Relaxed point defects in Zr3O3N2 (Cmcm)

Each is one defect in a periodic cell, named by the atoms that it adds and removes. Nearby atoms may have rearranged, and its site needn't be the most stable one. Unless it was free, the lattice is the bulk crystal's, which may come from another functional.

Sc in place of one Zr atom (N20O30ScZr29, charge +1), loosely relaxed in r2SCAN:
80
Lattice="0 -10.6426 0 0 0 10.6463 -10.1207 -5.3213 0" pbc="T T T"
Zr -8.15 -12.176 0.644
Zr -4.076 -12.171 0.617
Zr -10.107 -6.853 0.615
Zr -6.066 -6.842 0.589
Zr -2.007 -6.837 0.577
N -8.08 -7.483 0.826
N -4.042 -7.457 0.798
N -2.035 -2.113 0.817
N -6.118 -12.787 0.891
N -0.023 -7.504 0.894
O -8.082 -10.185 1.235
O -4.021 -10.162 1.193
O -2.056 -4.844 1.21
O -0.121 -10.187 1.286
O -6.091 -4.861 1.25
Zr -4.088 -8.617 2.602
O -6.088 -7.959 2.636
O -10.115 -7.942 2.647
O -2.078 -7.881 2.643
Zr -2.033 -3.224 2.632
Zr -0.108 -8.713 2.749
Zr -8.111 -8.648 2.654
Zr -6.107 -3.273 2.683
O -4.079 -2.616 2.669
O -8.241 -13.262 2.834
O -9.917 -15.563 4.109
O -8.19 -10.241 4.107
O -4.061 -10.16 4.054
O -6.037 -4.843 4.104
O -1.959 -4.746 4.05
N -6.099 -12.736 4.498
N -8.098 -7.521 4.487
N -4.126 -7.453 4.455
N -2.024 -2.091 4.471
Zr -2.238 -6.667 4.555
Zr -4.035 -12.138 4.709
Zr -10.11 -6.856 4.709
Zr -6.135 -6.833 4.682
Zr -8.063 -12.23 4.783
N -0.441 -7.704 4.842
N -1.582 -8.255 5.819
Zr -8.12 -9.161 5.931
Zr -4.093 -9.085 5.88
Zr -6.03 -3.811 5.969
Zr -2.029 -3.747 5.957
Sc -9.896 -14.634 6.088
N -6.047 -8.556 6.139
N -8.007 -13.825 6.191
N -10.118 -8.558 6.186
N -4.048 -3.118 6.159
O -3.983 -11.052 6.542
O -6.105 -5.811 6.539
O -2.254 -5.723 6.498
O -8.069 -11.129 6.595
O -0.021 -0.573 6.591
O -3.905 -8.041 7.806
Zr -1.894 -7.276 7.904
O -10.068 -13.376 8.026
O -6.052 -13.345 8.019
Zr -8.071 -12.689 8.025
Zr -4.045 -12.648 7.995
O -8.06 -8.03 7.976
Zr -10.096 -7.394 7.998
Zr -6.039 -7.375 7.962
O -2.027 -2.696 7.993
O -1.903 -5.772 9.347
O -4.066 -11.104 9.411
O -10.083 -5.793 9.439
O -6.048 -5.789 9.395
O -8.125 -11.128 9.453
N -2.009 -8.457 9.74
N -10.106 -8.521 9.829
N -6.025 -8.504 9.754
N -4.057 -3.163 9.823
N -8.098 -13.838 9.852
Zr -8.073 -9.123 10.024
Zr -3.999 -9.113 9.993
Zr -0.01 -9.122 10.048
Zr -2.024 -3.783 10.027
Zr -6.08 -3.804 10.053

Sc in place of one Zr atom (N20O30ScZr29, charge +3), loosely relaxed in r2SCAN:
80
Lattice="0 -10.6426 0 0 0 10.6463 -10.1207 -5.3213 0" pbc="T T T"
Zr -2.322 -6.625 0.475
Zr -4.026 -12.153 0.61
Zr -6.143 -6.825 0.609
Zr 0 -1.526 0.635
Zr -7.986 -12.173 0.668
N -6.07 -12.742 0.831
N -2.023 -2.106 0.838
N -8.111 -7.48 0.858
N -4.105 -7.47 0.935
N -0.322 -7.352 1.017
O -10.102 -15.474 1.159
O -4.032 -10.179 1.21
O -6.069 -4.837 1.221
O -2.044 -4.771 1.199
O -8.167 -10.198 1.252
O -1.104 -7.601 2.075
O -8.043 -13.232 2.619
Zr -8.183 -8.653 2.688
Zr -4.312 -8.722 2.669
O -6.163 -8.016 2.687
Zr -6.038 -3.302 2.686
Zr -2.044 -3.262 2.683
O -4.056 -2.595 2.659
O -0.025 -2.599 2.677
Sc -9.786 -14.256 2.779
O -8.113 -10.198 4.111
O -4.104 -10.219 4.092
O -6.085 -4.866 4.092
O -2.023 -4.843 4.092
O -9.993 -15.595 4.175
N -3.934 -7.502 4.33
N -0.021 -7.543 4.444
N -6.095 -12.807 4.501
N -8.078 -7.484 4.51
N -2.04 -2.147 4.515
Zr -8.109 -12.178 4.717
Zr -4.074 -12.191 4.729
Zr -6.072 -6.853 4.713
Zr -10.114 -6.906 4.751
Zr -1.964 -6.802 4.768
Zr -4.01 -9.142 5.924
Zr -2.047 -3.776 5.949
Zr -0.002 -9.168 5.97
Zr -8.066 -9.133 5.961
Zr -6.097 -3.809 5.958
N -6.014 -8.491 6.141
N -8.125 -13.826 6.18
N -10.112 -8.55 6.178
N -2.014 -8.49 6.187
N -4.077 -3.19 6.189
O -1.974 -5.791 6.549
O -8.11 -11.124 6.568
O -4.05 -11.103 6.555
O -6.052 -5.805 6.551
O -0.034 -0.5 6.591
O -6.118 -13.351 8.017
Zr -8.116 -12.654 8
Zr -4.077 -12.66 7.981
O -8.063 -8.056 7.984
O -4.02 -8.052 8.02
O -0.007 -8.046 8.004
Zr -10.101 -7.395 7.963
Zr -6.052 -7.361 7.979
Zr -2.014 -7.343 7.966
O -2.036 -2.675 7.984
O -2.24 -5.687 9.317
O -4.02 -11.082 9.406
O -6.117 -5.785 9.415
O -0.012 -0.481 9.374
O -8.079 -11.118 9.451
N -10.114 -8.488 9.815
N -6.058 -8.5 9.832
N -4.081 -3.147 9.812
N -8.173 -13.791 9.904
Zr 0 -9.238 9.943
N -1.977 -8.4 9.882
Zr -8.105 -9.129 10.036
Zr -4.064 -9.129 10.018
Zr -6.079 -3.796 10.015
Zr -2.036 -3.697 9.99

Sc in place of one Zr atom (N20O30ScZr29, charge +2, atomic moments summing to 0.8 μB), loosely relaxed in r2SCAN:
80
Lattice="0 -10.6426 0 0 0 10.6463 -10.1207 -5.3213 0" pbc="T T T"
Zr -7.997 -12.236 0.639
Zr -4.022 -12.168 0.625
Zr -2.127 -6.909 0.645
Zr -6.097 -6.847 0.623
Zr 0.001 -1.671 0.555
N -6.08 -12.77 0.815
N -0.002 -8.034 0.817
N -8.094 -7.484 0.84
N -4.041 -7.449 0.815
N -2.025 -2.161 0.842
O -10.108 -14.76 1.085
O -8.144 -10.239 1.24
O -4.037 -10.173 1.217
O -6.074 -4.851 1.217
O -1.964 -4.913 1.243
O -6.061 -7.953 2.645
O -4.06 -2.631 2.645
O -8.104 -13.181 2.658
Zr -8.094 -8.63 2.676
Zr -4.037 -8.619 2.689
O -10.119 -7.95 2.652
O -2.023 -7.859 2.661
Zr -6.087 -3.296 2.689
Zr -2.026 -3.306 2.678
Sc -0.007 -8.539 2.959
O -10.119 -15.482 4.13
O -8.075 -10.169 4.098
O -4.029 -10.175 4.085
O -6.078 -4.854 4.085
O -2.039 -4.847 4.1
N -6.06 -12.794 4.483
N -8.101 -7.456 4.47
N -4.061 -7.473 4.485
N -2.018 -2.134 4.471
N -0.002 -7.374 4.613
Zr -4.045 -12.167 4.701
Zr -8.069 -12.147 4.714
Zr -6.075 -6.844 4.703
Zr -2.054 -6.824 4.719
Zr 0.001 -1.512 4.71
Zr -8.085 -9.104 5.934
Zr -4.055 -9.124 5.942
Zr -6.061 -3.802 5.941
Zr -2.032 -3.783 5.935
Zr 0.001 -9.08 5.959
N -8.077 -13.816 6.177
N -10.119 -8.486 6.161
N -6.078 -8.493 6.162
N -2.042 -8.494 6.18
N -4.038 -3.171 6.16
O -8.03 -11.079 6.561
O -4.055 -11.111 6.554
O -6.075 -5.79 6.555
O -2.094 -5.757 6.565
O -0.004 -0.448 6.614
O -10.119 -13.243 7.918
Zr -8.016 -12.626 7.949
Zr -10.118 -7.385 7.945
O -6.042 -13.336 7.988
Zr -4.024 -12.675 7.976
O -8.107 -8.049 8.007
O -4.073 -8.018 7.995
Zr -6.092 -7.357 7.976
Zr -2.095 -7.304 7.955
O -2.011 -2.727 8.005
O -8.108 -11.136 9.448
O -4.019 -11.12 9.414
O -6.1 -5.802 9.414
O -2.034 -5.812 9.449
O 0.001 -0.515 9.482
Zr -10.111 -14.48 9.618
N -8.097 -13.834 9.758
N -6.07 -8.522 9.821
N -2.013 -8.509 9.769
N -4.051 -3.195 9.819
N -0.002 -3.197 9.855
Zr -8.065 -9.164 10.041
Zr -4.06 -9.148 10
Zr -6.058 -3.83 10.001
Zr -2.059 -3.841 10.043

Sc in place of one Zr atom (N40O60ScZr59, charge -1), relaxed in r2SCAN:
160
Lattice="8.0965 10.6426 0 -8.0965 0 -10.6463 -4.0483 10.6426 10.6463" pbc="T T T"
N -2.025 8.504 -9.807
O 0.002 11.104 -9.428
Zr -8.097 2.025 -7.951
O -6.066 2.687 -7.993
Zr -2.018 7.358 -7.981
O -4.045 8.016 -7.985
O 0.001 8.019 -7.993
O -6.059 5.793 -6.553
O -2.018 5.789 -6.557
O -4.049 11.104 -6.559
O 0.002 11.105 -6.578
N -8.097 3.21 -6.186
N -4.041 3.181 -6.171
N -6.074 8.507 -6.165
N -2.025 8.505 -6.161
Zr -6.092 3.781 -5.928
Zr -2.029 3.795 -5.937
Zr -4.048 9.119 -5.937
Zr -0.001 9.161 -5.922
Zr -2.007 14.423 -5.929
Zr -4.061 1.53 -4.705
Zr -6.068 6.845 -4.711
Zr -2.017 6.849 -4.708
Zr -4.034 12.171 -4.707
Sc 0 12.16 -4.71
N -2.018 2.149 -4.481
N -8.096 7.464 -4.484
N -4.046 7.461 -4.482
N 0.001 7.454 -4.478
N -2.045 12.796 -4.488
N 2.044 12.796 -4.488
O -6.082 4.865 -4.085
O -2.027 4.859 -4.09
O -4.053 10.174 -4.09
O -0.002 10.171 -4.083
O 4.05 10.174 -4.09
O -2.017 15.508 -4.086
O -4.043 2.626 -2.653
Zr -2.027 3.289 -2.66
O -6.074 7.949 -2.66
O -10.121 7.95 -2.661
O -2.026 7.951 -2.661
O 2.025 7.951 -2.661
Zr -8.096 8.61 -2.663
Zr -4.048 8.61 -2.663
Zr -0.001 8.629 -2.677
Zr 4.047 8.611 -2.662
O -4.055 13.268 -2.654
Zr -6.069 13.931 -2.664
Zr -2.008 13.92 -2.683
Zr 2.008 13.92 -2.682
O -0.001 13.285 -2.631
O -6.07 4.859 -1.228
O -2.02 4.859 -1.23
O 2.02 4.858 -1.232
O -8.098 10.178 -1.233
O -4.052 10.177 -1.231
O -0.002 10.179 -1.222
O 4.049 10.177 -1.233
O -6.076 15.502 -1.231
O -2.031 15.502 -1.229
N -2.021 2.141 -0.837
N -8.096 7.46 -0.842
N -4.047 7.462 -0.839
N 0.001 7.465 -0.833
N 4.048 7.462 -0.84
N -6.075 12.785 -0.84
N -2.03 12.78 -0.836
N 2.028 12.78 -0.836
N -4.049 18.103 -0.843
Zr 0.001 1.528 -0.61
Zr -6.07 6.842 -0.616
Zr -2.018 6.847 -0.615
Zr 2.02 6.848 -0.615
Zr -8.096 12.171 -0.613
Zr -4.048 12.17 -0.618
Zr 0 12.172 -0.628
Zr 4.049 12.171 -0.617
Zr -6.073 17.492 -0.613
Zr -2.026 17.486 -0.614
Zr -2.019 3.793 0.62
Zr 2.018 3.794 0.621
Zr -8.096 9.115 0.613
Zr -4.048 9.116 0.615
Zr -0.001 9.119 0.617
Zr 4.047 9.117 0.614
Zr -6.075 14.438 0.615
Zr -2.026 14.439 0.607
Zr 2.025 14.436 0.608
Zr -4.048 19.765 0.614
N 0.001 3.181 0.835
N -6.073 8.502 0.841
N -2.026 8.502 0.842
N 2.024 8.502 0.841
N -8.097 13.823 0.839
N -4.051 13.824 0.839
N -0.002 13.826 0.836
N 4.048 13.824 0.838
N -2.023 19.147 0.84
O -2.021 5.786 1.234
O 2.024 5.786 1.233
O -8.091 11.104 1.23
O -4.048 11.106 1.233
O -0.001 11.108 1.234
O 4.046 11.104 1.23
O -6.07 16.429 1.232
O -2.027 16.43 1.234
O 2.026 16.429 1.234
Zr -6.076 7.354 2.662
Zr -2.024 7.351 2.665
Zr 2.027 7.351 2.666
O -4.05 8.014 2.662
O 0.001 8.011 2.665
Zr -8.098 12.676 2.666
Zr -4.049 12.677 2.66
Zr -0.001 12.677 2.655
Zr 4.049 12.675 2.663
O -6.069 13.337 2.658
O -2.025 13.337 2.661
O 2.02 13.335 2.658
O 6.067 13.328 2.653
Zr -2.031 18.001 2.664
O -0.002 18.659 2.661
O -2.036 5.793 4.094
O -8.094 11.105 4.088
O -4.048 11.108 4.091
O 0.001 11.108 4.091
O -2.027 16.431 4.09
O 2.021 16.43 4.091
N -6.071 8.503 4.483
N -2.024 8.508 4.481
N -4.046 13.824 4.481
N -0.003 13.823 4.48
N 4.04 13.822 4.475
N -2.024 19.147 4.486
Zr -4.047 9.119 4.708
Zr 0 9.119 4.708
Zr -2.024 14.44 4.707
Zr 2.027 14.436 4.706
Zr -0.002 19.763 4.71
Zr -2.025 6.845 5.935
Zr -4.05 12.173 5.94
Zr 0.002 12.172 5.938
Zr -2.029 17.492 5.938
Zr 2.021 17.491 5.937
N -2.024 12.787 6.164
N 2.018 12.791 6.163
N 0 18.104 6.164
N 4.046 18.106 6.162
O -4.049 10.18 6.555
O 0 10.18 6.556
O -2.024 15.5 6.555
O 2.024 15.503 6.555
O -4.047 13.274 7.984
O -0.002 13.271 7.986
Zr -2.025 13.933 7.987
O 2.025 18.593 7.984
Zr 4.049 19.254 7.985
O -4.048 10.178 9.408
N -2.022 12.784 9.807

Bi in place of one Zr atom (BiN20O30Zr29, charge +1), relaxed in r2SCAN:
80
Lattice="0 -10.6426 0 0 0 10.6463 -10.1207 -5.3213 0" pbc="T T T"
Zr -8.085 -12.158 0.627
Zr -4.055 -12.164 0.615
Zr -6.064 -6.842 0.615
Zr -2.034 -6.838 0.628
Zr 0.001 -1.513 0.615
N -10.119 -12.77 0.837
N -6.071 -12.786 0.845
N -8.093 -7.454 0.841
N -4.048 -7.465 0.845
N -2.025 -2.132 0.841
O -10.115 -15.487 1.221
O -8.08 -10.17 1.231
O -4.037 -10.176 1.23
O -6.072 -4.855 1.231
O -2.03 -4.85 1.232
Zr -0.001 -8.6 2.62
O -8.092 -13.254 2.657
Zr -8.086 -8.606 2.651
Zr -4.048 -8.624 2.658
O -10.119 -7.945 2.661
O -6.06 -7.945 2.665
O -2.027 -7.934 2.656
Zr -6.073 -3.302 2.658
Zr -2.034 -3.285 2.651
O -4.057 -2.625 2.666
O -10.119 -15.542 4.038
O -8.092 -10.181 4.077
O -4.078 -10.196 4.091
O -6.039 -4.875 4.092
O -2.019 -4.859 4.079
N -6.088 -12.807 4.504
N -8.085 -7.483 4.482
N -4.032 -7.488 4.505
N 0.001 -7.419 4.453
N -2.033 -2.16 4.481
Zr -4.048 -12.188 4.701
Zr -8.075 -12.131 4.665
Zr -10.119 -6.891 4.671
Zr -6.07 -6.865 4.703
Zr -2.043 -6.81 4.665
Bi -10.12 -14.433 5.921
Zr -4.082 -9.159 5.937
Zr -8.096 -9.123 5.948
Zr -6.04 -3.837 5.939
Zr -2.024 -3.8 5.95
N -8.101 -13.87 6.183
N -6.073 -8.522 6.167
N -2.017 -8.549 6.185
N -4.049 -3.196 6.165
N -0.001 -3.178 6.16
O -8.055 -11.122 6.532
O -4.037 -11.128 6.549
O -10.118 -5.829 6.541
O -6.073 -5.806 6.55
O -2.073 -5.8 6.53
O -6.08 -13.332 7.968
Zr -4.05 -12.678 7.99
Zr -8.08 -12.636 8.027
O -8.096 -8.028 7.985
O -4.04 -8.016 7.966
Zr -6.068 -7.358 7.99
Zr -2.037 -7.316 8.027
O -2.025 -2.706 7.987
Zr 0.001 -2.033 8.004
O 0 -7.918 8.059
O -8.082 -11.09 9.42
O -4.06 -11.107 9.412
O -6.07 -5.786 9.412
O -2.047 -5.77 9.42
O -0.006 -0.452 9.405
N -8.089 -13.809 9.813
N -6.066 -8.497 9.807
N -2.031 -8.487 9.813
N -4.054 -3.175 9.808
N 0 -3.171 9.812
Zr -8.09 -9.101 10.035
Zr -4.046 -9.119 10.03
Zr 0.001 -9.097 10.018
Zr -6.072 -3.798 10.03
Zr -2.03 -3.781 10.036

Bi in place of one Zr atom (BiN40O60Zr59, charge -1), relaxed in r2SCAN:
160
Lattice="8.0965 10.6426 0 -8.0965 0 -10.6463 -4.0483 10.6426 10.6463" pbc="T T T"
N -2.025 8.494 -9.813
O 0.003 11.098 -9.456
Zr -8.097 2.015 -7.984
O -6.064 2.672 -7.997
Zr -2.037 7.33 -7.998
O -4.052 8.016 -7.997
O 0.002 10.991 -6.694
O -6.04 5.8 -6.557
O -2.047 5.759 -6.574
O -4.048 11.106 -6.56
N -8.097 3.244 -6.234
N -4.025 3.179 -6.195
N -6.066 8.519 -6.176
N -2.029 8.462 -6.177
Zr -2.021 3.778 -5.952
Zr 0.002 9.044 -5.974
Zr -6.059 3.8 -5.94
Zr -4.037 9.118 -5.944
Zr -2.039 14.448 -5.945
Zr -4.024 1.525 -4.708
Zr -2.036 6.81 -4.721
Zr -6.071 6.861 -4.714
Bi -0.001 12.108 -4.659
Zr -4.077 12.181 -4.716
N -2.006 2.136 -4.484
N -5.943 2.238 -4.458
N 0.001 7.313 -4.498
N -8.096 7.475 -4.493
N -4.056 7.47 -4.487
N -2.156 12.885 -4.465
O -2.062 4.835 -4.1
O -6.074 4.894 -4.091
O 0.002 9.915 -4.122
O -4.026 10.182 -4.096
O 4.025 10.169 -4.093
O -2.022 15.539 -4.094
Zr -2.012 3.284 -2.659
O -2.029 7.889 -2.664
O 2.034 7.883 -2.664
O -10.12 7.959 -2.666
O -6.067 7.962 -2.662
Zr 0.003 8.499 -2.681
Zr -8.093 8.612 -2.67
Zr -4.038 8.607 -2.67
Zr 4.043 8.597 -2.668
Zr -6.087 13.939 -2.664
Zr -2.051 13.981 -2.659
Zr 2.053 13.98 -2.654
O -4.01 2.632 -2.629
O -4.088 13.284 -2.633
O 0.001 13.469 -2.534
O 0.003 10.155 -1.269
O -2.017 4.848 -1.23
O 2.03 4.841 -1.236
O -6.01 4.878 -1.213
O -8.1 10.172 -1.239
O -4.047 10.177 -1.241
O 4.048 10.171 -1.242
O -6.084 15.498 -1.238
O -2.087 15.517 -1.219
N -2.012 2.133 -0.835
N 0.001 7.417 -0.812
N -8.095 7.461 -0.847
N -4.049 7.467 -0.841
N 4.052 7.455 -0.842
N -6.085 12.781 -0.84
N -2.036 12.782 -0.849
N 2.036 12.785 -0.843
N -4.049 18.103 -0.847
Zr 0.004 1.515 -0.624
Zr -2.031 6.831 -0.606
Zr 2.031 6.826 -0.608
Zr -6.068 6.856 -0.614
Zr -8.098 12.16 -0.617
Zr -4.055 12.17 -0.63
Zr 0.001 12.178 -0.648
Zr 4.054 12.165 -0.624
Zr -6.073 17.485 -0.625
Zr -2.025 17.494 -0.622
Zr -2.019 3.781 0.618
Zr 2.025 3.78 0.617
Zr -8.098 9.114 0.612
Zr -4.043 9.12 0.609
Zr 0.003 9.114 0.587
Zr 4.046 9.115 0.608
Zr -6.078 14.427 0.611
Zr -2.03 14.43 0.608
Zr 2.029 14.436 0.614
Zr -4.052 19.754 0.612
N 0.004 3.171 0.836
N -6.071 8.508 0.836
N -2.023 8.502 0.833
N 2.025 8.497 0.83
N -8.097 13.812 0.839
N -4.053 13.82 0.833
N -0.003 13.821 0.821
N 4.049 13.819 0.834
N -2.026 19.14 0.836
O -2.035 5.777 1.24
O 2.037 5.773 1.237
O -8.092 11.095 1.225
O -4.051 11.104 1.222
O 0 11.101 1.206
O 4.044 11.098 1.223
O -6.082 16.418 1.217
O -2.004 16.422 1.223
O 2.014 16.433 1.237
Zr -4.049 12.665 2.649
Zr -0.001 12.662 2.635
O -6.065 13.319 2.645
O -2.024 13.322 2.643
O 2.011 13.329 2.639
O 6.063 13.315 2.648
Zr -2.014 17.97 2.649
O -4.049 18.588 2.633
Zr -6.073 7.357 2.657
Zr -2.025 7.359 2.658
Zr 2.024 7.355 2.658
O -4.05 8.02 2.655
O 0 8.011 2.656
Zr -8.096 12.662 2.661
Zr 4.042 12.67 2.655
O 0.003 18.656 2.65
O -2.053 5.805 4.089
O -8.1 11.096 4.09
O -4.051 11.1 4.082
O 0.005 11.101 4.075
O -1.995 16.396 4.073
O 2.015 16.435 4.085
N 4.018 13.839 4.444
N -6.079 8.506 4.478
N -2.025 8.519 4.471
N -4.04 13.811 4.47
N -0.004 13.808 4.459
N -2.017 19.099 4.473
Zr -4.053 9.117 4.699
Zr 0.004 9.12 4.694
Zr -2.018 14.415 4.693
Zr 2.012 14.444 4.692
Zr -0.01 19.75 4.707
Zr -2.024 6.863 5.931
Zr -4.042 12.162 5.929
Zr 0.001 12.164 5.922
Zr -2.011 17.447 5.926
Zr 2.027 17.49 5.934
N -2.02 12.766 6.155
N 2.006 12.8 6.155
N 0.011 18.098 6.161
N 4.048 18.11 6.155
O -4.052 10.176 6.547
O 0.011 10.18 6.545
O -1.981 15.468 6.543
O 2.019 15.505 6.547
O -4.036 13.26 7.978
O -0.004 13.25 7.982
Zr -2.017 13.916 7.98
O 2.023 18.591 7.982
Zr 4.046 19.252 7.978
O -4.049 10.167 9.397
N -2.021 12.774 9.804

Ti in place of one Zr atom (N20O30TiZr29, charge +2), loosely relaxed in r2SCAN:
80
Lattice="0 -10.6426 0 0 0 10.6463 -10.1207 -5.3213 0" pbc="T T T"
Zr -8.071 -12.244 0.641
Zr -4.054 -12.193 0.629
Zr -6.064 -6.871 0.629
Zr -2.046 -6.924 0.643
Zr 0.001 -1.656 0.555
N -6.11 -12.807 0.845
N -8.087 -7.484 0.833
N -4.006 -7.485 0.844
N -2.031 -2.164 0.834
N -10.118 -13.172 0.93
O -10.11 -14.679 1.179
O -8.166 -10.235 1.237
O -4.046 -10.201 1.227
O -6.068 -4.879 1.227
O -1.951 -4.915 1.239
O -6.058 -7.98 2.647
O -10.119 -7.932 2.641
O -4.06 -2.657 2.648
O -8.148 -13.265 2.724
Zr -8.093 -8.631 2.661
Zr -4.027 -8.646 2.679
O -1.967 -7.948 2.726
Zr -6.096 -3.323 2.679
Zr -2.029 -3.309 2.663
Ti -0.001 -8.47 2.974
O -10.118 -15.388 4.007
O -8.082 -10.17 4.095
O -4.037 -10.184 4.1
O -6.069 -4.863 4.1
O -2.024 -4.85 4.096
N -6.057 -12.79 4.478
N -10.119 -12.717 4.504
N -4.062 -7.469 4.477
N -8.107 -7.449 4.459
N -2.012 -2.129 4.459
Zr -4.038 -12.173 4.701
Zr -8.03 -12.147 4.704
Zr -6.081 -6.85 4.701
Zr -2.09 -6.826 4.705
Zr 0.001 -1.504 4.679
Zr -8.091 -9.101 5.929
Zr -4.058 -9.129 5.948
Zr -6.06 -3.806 5.948
Zr -2.028 -3.781 5.93
Zr 0.001 -9.081 5.952
N 0 -3.129 6.145
N -8.092 -13.804 6.152
N -6.081 -8.5 6.156
N -2.028 -8.483 6.152
N -4.038 -3.178 6.156
O -0.004 -0.428 6.544
O -8.048 -11.078 6.556
O -4.04 -11.114 6.557
O -6.089 -5.792 6.557
O -2.085 -5.758 6.557
O -0.001 -7.969 7.925
Zr -10.119 -7.359 7.941
O -6.052 -13.34 7.975
Zr -4.032 -12.68 7.982
Zr -8.032 -12.637 7.96
O -8.113 -8.034 7.997
O -4.067 -8.021 7.977
Zr -6.085 -7.359 7.982
Zr -2.085 -7.316 7.961
O -2.008 -2.714 7.997
O -8.139 -11.14 9.447
O -4.043 -11.134 9.421
O -6.08 -5.813 9.421
O -1.988 -5.821 9.448
O -0.002 -0.477 9.488
Zr -10.119 -14.448 9.729
N -8.095 -13.83 9.755
N -6.067 -8.53 9.816
N -2.022 -8.511 9.757
N -4.055 -3.209 9.815
N -0.001 -3.169 9.838
Zr -8.067 -9.16 10.038
Zr -4.045 -9.156 10.017
Zr -6.076 -3.835 10.018
Zr -2.056 -3.841 10.04

Ti in place of one Zr atom (N20O30TiZr29, charge +4), loosely relaxed in r2SCAN:
80
Lattice="0 -10.6426 0 0 0 10.6463 -10.1207 -5.3213 0" pbc="T T T"
Zr -2.325 -6.617 0.479
Zr -7.994 -12.171 0.64
Zr -4.039 -12.15 0.616
Zr -6.142 -6.833 0.615
Zr -0.001 -1.496 0.663
N -2.025 -2.089 0.848
N -6.089 -12.752 0.858
N -8.12 -7.477 0.864
N -4.102 -7.473 0.943
N -0.303 -7.311 0.975
O -4.051 -10.179 1.212
O -6.041 -4.848 1.216
O -2.032 -4.766 1.205
O -10.075 -15.375 1.258
O -8.193 -10.205 1.251
O -1.008 -7.692 2.031
O -8.1 -13.384 2.621
Zr -8.186 -8.661 2.687
Zr -4.318 -8.729 2.669
O -6.168 -8.026 2.687
Zr -6.016 -3.344 2.682
Zr -2.04 -3.258 2.684
O -4.055 -2.611 2.666
O -0.024 -2.581 2.684
Ti -9.761 -14.244 2.855
O -9.857 -15.57 4.093
O -8.149 -10.212 4.11
O -4.099 -10.213 4.102
O -6.064 -4.874 4.101
O -2.002 -4.84 4.095
N -0.052 -7.636 4.304
N -3.934 -7.493 4.336
N -6.116 -12.801 4.48
N -8.08 -7.498 4.516
N -2.039 -2.137 4.518
Zr -8.096 -12.188 4.706
Zr -4.076 -12.186 4.723
Zr -10.107 -6.92 4.749
Zr -6.078 -6.861 4.718
Zr -2.001 -6.799 4.759
Zr -4.015 -9.146 5.938
Zr -0.004 -9.166 5.986
Zr -8.071 -9.135 5.966
Zr -6.096 -3.816 5.961
Zr -2.05 -3.77 5.955
N -6.018 -8.497 6.146
N -8.143 -13.815 6.158
N -10.115 -8.521 6.18
N -2.003 -8.478 6.175
N -4.084 -3.183 6.179
O -1.982 -5.791 6.542
O -8.122 -11.134 6.55
O -4.049 -11.103 6.555
O -6.072 -5.807 6.554
O -0.046 -0.479 6.558
O -6.123 -13.359 8.003
Zr -8.111 -12.654 7.99
Zr -4.081 -12.654 7.984
O -8.074 -8.05 7.989
O -4.014 -8.056 8.019
O -0.007 -8.065 7.996
Zr -10.107 -7.373 7.978
Zr -6.056 -7.362 7.986
Zr -2.02 -7.333 7.967
O -2.037 -2.667 7.986
O -2.252 -5.681 9.328
O -8.08 -11.119 9.449
O -4.024 -11.079 9.411
O -6.123 -5.79 9.418
O -0.012 -0.455 9.415
N -6.062 -8.503 9.836
N -10.119 -8.447 9.829
N -4.085 -3.138 9.818
N -8.165 -13.789 9.888
N -1.97 -8.384 9.885
Zr -10.114 -14.531 9.958
Zr -8.116 -9.118 10.041
Zr -4.066 -9.127 10.021
Zr -6.077 -3.803 10.014
Zr -2.036 -3.682 9.999

Ti in place of one Zr atom (N20O30TiZr29, charge -2, atomic moments summing to 1.7 μB), loosely relaxed in r2SCAN:
80
Lattice="0 -10.6426 0 0 0 10.6463 -10.1207 -5.3213 0" pbc="T T T"
Zr -4.045 -12.178 0.607
Zr -6.075 -6.851 0.609
Zr -10.119 -6.806 0.62
Zr -8.12 -12.197 0.661
Zr -2.008 -6.873 0.655
N -6.052 -12.795 0.819
N -8.1 -7.464 0.839
N -4.071 -7.477 0.817
N -0.005 -7.463 0.839
N -2.017 -2.14 0.839
O -10.116 -15.494 1.217
O -8.096 -10.181 1.239
O -4.052 -10.186 1.225
O -6.059 -4.862 1.225
O -2.019 -4.858 1.237
O -8.019 -13.221 2.659
Zr -8.1 -8.603 2.66
Zr -4.035 -8.616 2.66
Ti -0.008 -8.545 2.66
O -6.079 -7.933 2.659
O -2.105 -7.882 2.659
Zr -6.088 -3.29 2.659
Zr -2.024 -3.281 2.66
O -4.038 -2.612 2.659
O 0.001 -2.615 2.659
O -10.114 -15.494 4.102
O -8.099 -10.181 4.081
O -4.052 -10.186 4.092
O -6.058 -4.862 4.094
O -2.02 -4.859 4.082
N -6.052 -12.795 4.499
N -8.1 -7.464 4.479
N -4.073 -7.477 4.501
N -0.006 -7.464 4.481
N -2.016 -2.139 4.479
Zr -8.12 -12.198 4.658
Zr -4.045 -12.178 4.711
Zr -6.076 -6.851 4.711
Zr -2.009 -6.874 4.664
Zr -10.118 -6.804 4.701
Zr -10.116 -14.426 5.884
Zr -8.106 -9.127 5.929
Zr -4.042 -9.111 5.936
Zr -6.071 -3.788 5.937
Zr -2.008 -3.807 5.93
N -8.087 -13.827 6.163
N -10.116 -8.51 6.168
N -6.082 -8.511 6.172
N -2.03 -8.509 6.166
N -4.03 -3.189 6.169
O -8.103 -11.111 6.543
O -2.017 -5.788 6.545
O -4.046 -11.112 6.557
O -6.08 -5.789 6.557
O -0.004 -0.463 6.561
O -10.117 -13.294 7.982
O -6.063 -13.33 7.984
Zr -8.105 -12.674 7.982
Zr -4.034 -12.686 7.983
O -8.099 -8.019 7.983
O -4.052 -8.011 7.982
Zr -10.113 -7.351 7.983
Zr -6.074 -7.364 7.982
Zr -2.004 -7.356 7.982
O -2.012 -2.697 7.983
O -8.104 -11.112 9.423
O -4.045 -11.112 9.408
O -6.079 -5.789 9.409
O -2.019 -5.789 9.421
O -0.002 -0.464 9.405
N -8.087 -13.827 9.803
N -10.116 -8.511 9.799
N -6.082 -8.512 9.794
N -2.029 -8.509 9.8
N -4.03 -3.19 9.796
Zr -8.105 -9.127 10.036
Zr -4.042 -9.11 10.028
Zr -6.071 -3.788 10.028
Zr -2.007 -3.806 10.035
Zr -10.117 -14.427 10.083
